Relaxed point defects in AgInS2 (Pna21)

Each is one defect in a periodic cell, named by the atoms that it adds and removes. Nearby atoms may have rearranged, and its site needn't be the most stable one. Unless it was free, the lattice is the bulk crystal's, which may come from another functional.

One interstitial Mn atom (Ag12In12MnS24, charge +3, atomic moments summing to 3.8 μB), loosely relaxed in r2SCAN:
49
Lattice="-7.0493 0 6.7441 0 -8.2986 6.7441 7.0493 8.2986 6.7441" pbc="T T T"
S 0.584 1.064 2.588
Ag -0.705 -0.979 3.4
S 3.186 1.039 5.833
S -0.513 -5.017 5.855
S -4.112 1.018 5.86
S -0.562 3.189 5.897
S 2.926 5.209 5.991
S -0.744 -0.807 6.133
In -3.227 -1.174 6.543
In 0.493 -2.923 6.721
Ag 0.978 1.429 6.805
Ag 4.164 3.168 6.846
Mn -1.382 0.671 8.152
S -2.986 -1.006 9.106
S -2.63 2.668 9.071
S 0.507 -3.19 9.185
S 4.138 -1.064 9.249
S -2.901 -5.235 9.323
S -6.543 -3.04 9.287
S 0.492 5.232 9.266
S 3.972 7.272 9.298
S 0.697 1.097 9.397
S 4.133 3.097 9.35
In -4.125 -7.235 10.119
Ag -4.118 -3.183 10.075
In -4.151 0.972 10.136
In 6.507 3.181 10.118
Ag 2.846 5.132 10.123
In -0.563 -5.211 10.156
In 3.135 0.988 10.153
In -0.477 3.19 10.231
Ag 2.632 -2.738 10.313
Ag -0.563 -1.247 10.294
S -4.224 -2.935 12.615
S 3.032 0.981 12.622
S -0.526 3.153 12.679
S 2.828 5.022 12.684
S -0.55 -1.009 12.753
S -0.601 7.317 12.777
Ag -3.068 -4.994 13.338
Ag -6.478 -7.1 13.512
In 0.564 -3.079 13.525
In -2.907 -1.046 13.511
Ag 0.701 1.105 13.549
In 0.488 5.238 13.547
In 4.089 -1.054 13.558
Ag 4.255 3 13.55
S 0.573 1.114 16.078
Ag -0.563 -0.972 16.999

One interstitial Mn atom (Ag12In12MnS24, charge +1, atomic moments summing to 3.8 μB), relaxed in r2SCAN:
49
Lattice="-7.0493 0 6.7441 0 -8.2986 6.7441 7.0493 8.2986 6.7441" pbc="T T T"
S 0.628 0.976 2.632
Ag -0.754 -0.991 3.578
S -0.524 -5.078 5.863
S 3.126 1.092 5.931
S -0.511 3.137 5.86
S 2.905 5.248 6.009
S -0.645 -0.919 6.158
In 0.523 -3.028 6.737
In -3.361 -0.867 6.652
Ag 0.801 1.193 6.821
Ag 4.161 3.205 6.898
Mn -1.513 0.234 8.205
S -2.59 2.387 8.943
S -2.867 -5.246 9.223
S 0.509 -3.256 9.207
S 4.102 -1.02 9.24
S -6.618 -3.05 9.269
S 0.426 5.146 9.256
S 3.973 7.307 9.266
S 0.704 1.001 9.417
S 4.109 3.165 9.4
S -2.934 -1.195 9.515
In -4.201 -7.201 9.948
In -0.563 -5.286 10.128
Ag -4.25 -3.347 10.111
In 3.108 1.042 10.137
In 6.487 3.161 10.136
In -4.111 0.859 10.242
In -0.522 3.073 10.153
Ag 2.788 5.227 10.17
Ag 2.556 -2.591 10.366
Ag -0.453 -1.227 10.378
S -4.278 -7.074 12.383
S 3.07 1.053 12.607
S -0.572 3.174 12.606
S -4.194 -2.975 12.658
S 2.79 5.267 12.701
S -0.646 7.292 12.727
S -0.555 -1.031 12.847
Ag -2.994 -5.053 13.27
Ag 0.693 1.143 13.425
Ag 4.137 3.251 13.434
In 0.547 -3.127 13.534
In -2.948 -1.024 13.5
In 4.07 -0.999 13.541
In 0.454 5.23 13.526
Ag -6.503 -7.204 13.598
S 0.493 1.123 15.958
Ag -0.554 -0.988 16.951

One interstitial Mn atom (Ag12In12MnS24, charge -1, atomic moments summing to 3.7 μB), loosely relaxed in r2SCAN:
49
Lattice="-7.0493 0 6.7441 0 -8.2986 6.7441 7.0493 8.2986 6.7441" pbc="T T T"
S 0.392 1.048 2.582
Ag -0.799 -1.119 3.293
S -4.085 1.047 5.66
S -0.467 -5.179 5.809
S -0.512 -1.148 5.796
S -0.472 3.222 5.803
S 2.975 5.198 5.901
S 2.917 0.98 6.122
In 0.606 -3.145 6.68
Ag 4.259 3.099 6.738
In -2.808 -0.814 6.83
Ag 0.398 1.008 6.764
Mn -2.265 0.834 9.007
S 3.932 7.299 9.128
S -2.949 -5.167 9.195
S 0.543 -3.192 9.165
S -6.489 -3.089 9.208
S 0.691 5.286 9.209
S 4.109 -1.068 9.257
S 0.182 1.047 9.266
S -2.766 3.125 9.343
S 4.208 3.151 9.271
S -3.027 -1.268 9.426
In -4.119 -7.211 9.955
In 2.861 1.054 9.952
In -0.654 -5.151 10.079
Ag 2.881 -3.107 10.117
In 6.513 3.154 10.064
In -0.429 3.313 10.118
Ag -4.267 -3.327 10.349
Ag -0.605 -1.255 10.266
Ag 3.049 5.153 10.259
In -4.421 0.949 10.393
S 3.128 1.009 12.514
S -0.394 3.234 12.585
S -0.543 7.263 12.674
S -4.039 -3.179 12.82
S -0.555 -1.016 12.76
S 3.038 5.399 12.758
In 4.132 -1.031 13.407
Ag 0.778 1.106 13.409
Ag 4.144 3.185 13.366
Ag -6.357 -7.239 13.549
In 0.641 -3.065 13.477
In -2.923 -1.082 13.544
In 0.688 5.274 13.483
Ag -2.835 -5.421 13.592
S 0.579 1.122 15.951
Ag -0.568 -0.973 16.872

One interstitial Mn atom (Ag12In12MnS24, charge -3, atomic moments summing to 3.8 μB), loosely relaxed in r2SCAN:
49
Lattice="-7.0493 0 6.7441 0 -8.2986 6.7441 7.0493 8.2986 6.7441" pbc="T T T"
S 0.314 0.972 2.551
Ag -0.76 -1.303 3.198
In 2.379 1.36 4.041
S -3.999 1.03 5.599
S -0.734 -1.297 5.714
S -0.527 3.21 5.725
S -0.39 -5.229 5.824
Ag 0.341 0.844 6.418
S 2.803 1.349 6.549
In 0.556 -3.107 6.71
Ag 4.383 3.394 6.665
In -3 -0.867 7.151
S -0.287 0.545 8.879
S 3.975 7.329 9.004
S -3.011 -5.128 9.115
S -6.299 -3.15 9.13
S 3.92 -0.756 9.134
S 0.549 -3.267 9.208
S 4.418 3.341 9.212
S 0.608 5.217 9.162
Mn -2.525 0.863 9.335
S -2.382 3.218 9.351
Ag 3.14 -3.103 9.844
In -4.1 -7.222 9.917
In 2.783 1.448 9.884
In 0.228 2.816 9.943
In -0.722 -5.213 10.001
Ag 2.961 5.227 10.126
Ag -0.564 -1.41 10.443
Ag -4.101 -3.33 10.505
S -3.227 -0.94 10.672
S 3.228 1.056 12.435
S -0.368 3.084 12.438
S 2.934 -3.026 12.47
S 3.003 5.365 12.623
S -0.505 7.163 12.599
S -0.488 -0.97 12.922
S -4.072 -3.208 13.052
In 4.156 -1.022 13.282
In -3.026 -0.886 13.306
Ag 4.185 3.261 13.267
In 0.635 -3.094 13.447
In 0.691 5.1 13.369
Ag -6.243 -7.343 13.538
Ag 0.939 1.156 13.46
Ag -2.888 -5.526 13.715
S 0.578 1.035 15.99
Ag -0.813 -1.129 16.765
In -0.382 3.154 16.826

One interstitial Mn atom (Ag12In12MnS24, charge -2, atomic moments summing to 3.1 μB), loosely relaxed in r2SCAN:
49
Lattice="-7.0493 0 6.7441 0 -8.2986 6.7441 7.0493 8.2986 6.7441" pbc="T T T"
S 0.321 1.05 2.754
Ag -0.844 -1.24 3.437
S -0.68 -5.133 5.698
S 3.141 0.972 5.78
S 2.875 5.179 5.84
S -0.587 -1.05 5.932
S -0.449 3.107 5.955
In 0.569 -3.13 6.485
In -3.111 -0.712 6.463
Ag 4.197 3.137 6.63
Ag 0.762 0.945 6.718
Ag 0.124 -7.259 6.895
S -4.392 1.54 6.851
Mn 2.015 -5.679 8.805
S 0.578 -3.636 8.991
S 3.99 7.245 9.016
S -2.651 -1.21 9.075
S -6.561 -3.168 9.162
S 4.101 -0.928 9.151
S 4.124 3.134 9.19
S 0.619 1.013 9.3
S 0.651 5.105 9.25
S -3.194 -5.324 9.447
S -2.867 3.493 9.572
Ag -4.15 -3.008 10.01
Ag -0.251 -1.364 10.035
In -3.838 0.697 10.018
In 3 1.111 10.026
In 6.489 3.018 9.967
Ag 2.582 -2.634 10.146
In -0.512 3.092 10.115
Ag 3.072 5.257 10.247
In -0.94 -5.291 10.262
In -4.084 -7.559 10.68
S 3.111 0.978 12.487
S -4.046 -3.044 12.583
S -0.503 -1.098 12.619
S -0.418 3.066 12.604
S -0.572 7.168 12.567
S 2.955 5.204 12.749
In -2.874 -1.05 13.415
In 4.122 -1.117 13.368
In 0.613 5.161 13.431
In 0.594 -3.111 13.537
Ag 0.771 0.97 13.529
Ag 4.119 3.075 13.698
Ag -2.686 -4.876 13.758
S 0.678 1.038 16.044
Ag -0.52 -1.061 16.748

One interstitial Mn atom (Ag12In12MnS24, atomic moments summing to 4.5 μB), loosely relaxed in r2SCAN:
49
Lattice="-7.0493 0 6.7441 0 -8.2986 6.7441 7.0493 8.2986 6.7441" pbc="T T T"
S 0.585 0.964 2.61
Ag -0.776 -0.98 3.676
S -0.484 -5.116 5.874
S -0.526 3.131 5.864
S 2.965 1.149 5.962
S 2.925 5.237 5.957
S -0.901 -1.016 6.28
In 0.455 -3.008 6.788
Ag 0.595 0.986 6.753
Ag 4.128 3.182 6.91
In -3.968 -0.85 7.086
Mn -1.639 0.057 8.35
S -2.574 2.302 8.911
S 4.135 -0.967 9.056
S -2.866 -5.176 9.162
S 0.591 -3.299 9.248
S -6.618 -3.023 9.238
S 0.4 5.108 9.241
S 3.991 7.348 9.198
S 0.747 1.011 9.369
S 4.139 3.219 9.405
In -4.178 -7.151 9.916
In 3.164 1.05 10.046
In -0.596 -5.286 10.132
Ag -4.215 -3.218 10.051
In -0.527 3.029 10.131
In 6.52 3.188 10.147
Ag 2.766 5.312 10.124
S -2.694 -1.146 10.156
Ag 2.688 -2.493 10.316
In -4.155 0.87 10.252
Ag -0.085 -1.189 10.448
S -4.127 -7.041 12.308
S 3.143 1.051 12.525
S -0.628 3.097 12.578
S 2.739 5.211 12.619
S -4.278 -2.969 12.672
S -0.619 7.247 12.674
S -0.438 -1.004 12.937
In -2.915 -0.985 13.238
Ag -3.006 -4.99 13.282
Ag 0.813 1.195 13.428
Ag 4.155 3.306 13.365
Ag -6.37 -7.258 13.516
In 0.575 -3.161 13.521
In 4.1 -1.005 13.488
In 0.445 5.141 13.474
S 0.496 1.147 15.947
Ag -0.576 -0.992 16.888

One interstitial Mn atom (Ag12In12MnS24, charge +2, atomic moments summing to 4.6 μB), loosely relaxed in r2SCAN:
49
Lattice="-7.0493 0 6.7441 0 -8.2986 6.7441 7.0493 8.2986 6.7441" pbc="T T T"
S 0.611 1.04 2.589
Ag -0.686 -0.937 3.552
S -4.104 0.995 5.838
S 3.164 1.037 5.818
S -0.516 -5.049 5.85
S -0.526 3.187 5.873
S 2.909 5.237 6.015
S -0.708 -0.833 6.172
In -3.212 -1.178 6.553
In 0.504 -2.994 6.722
Ag 4.128 3.164 6.845
Ag 0.964 1.424 6.854
Mn -1.354 0.63 8.169
S -2.573 2.598 9.002
S -2.952 -1.028 9.123
S 0.514 -3.206 9.187
S 4.108 -1.044 9.222
S -2.888 -5.234 9.347
S -6.579 -3.018 9.29
S 0.478 5.234 9.263
S 4.014 7.29 9.298
S 0.722 1.093 9.418
S 4.152 3.122 9.358
In -4.13 -7.247 10.093
In -0.548 -5.232 10.136
Ag -4.173 -3.186 10.058
In -4.126 0.97 10.124
In 6.522 3.177 10.119
In 3.173 1.02 10.16
In -0.464 3.2 10.223
Ag 2.856 5.173 10.154
Ag -0.526 -1.197 10.256
Ag 2.576 -2.608 10.378
S -4.219 -2.96 12.612
S 3.023 0.99 12.616
S -0.583 -1.022 12.734
S -0.554 3.167 12.659
S 2.806 5.039 12.699
S -0.615 7.304 12.75
Ag -3.036 -5.05 13.256
Ag -6.485 -7.155 13.533
In 0.551 -3.067 13.537
In -2.935 -1.05 13.492
Ag 0.647 1.095 13.513
In 4.096 -1.023 13.565
Ag 4.206 3.029 13.567
In 0.465 5.238 13.554
S 0.58 1.125 16.048
Ag -0.579 -0.947 16.977
